Relaxed structures from a DFT study of the gas-phase ligand exchange MoOF4 + Si2H6 → MoH(O)F3 + SiH3SiH2F

They can include metastable forms and fragments. Learned potentials proposed many of the starting structures.

The products' complex (4 F, 6 H, 1 Mo, 1 O and 2 Si atoms, singlet), relaxed in ωB97X-D3(BJ):
14
pbc="F F F"
Mo 1.037 0.385 1.902
F -0.756 -0.035 1.722
F 0.93 1.526 0.423
F 2.827 0.065 1.658
F 0.988 -1.026 -0.182
O 1.033 1.12 3.367
Si 0.275 -0.624 -1.611
H 1.069 -1.247 2.316
H 0.233 -1.9 -2.367
H 1.19 0.321 -2.288
Si -1.865 0.227 -1.257
H -2.693 -0.766 -0.53
H -1.835 1.521 -0.537
H -2.435 0.432 -2.617
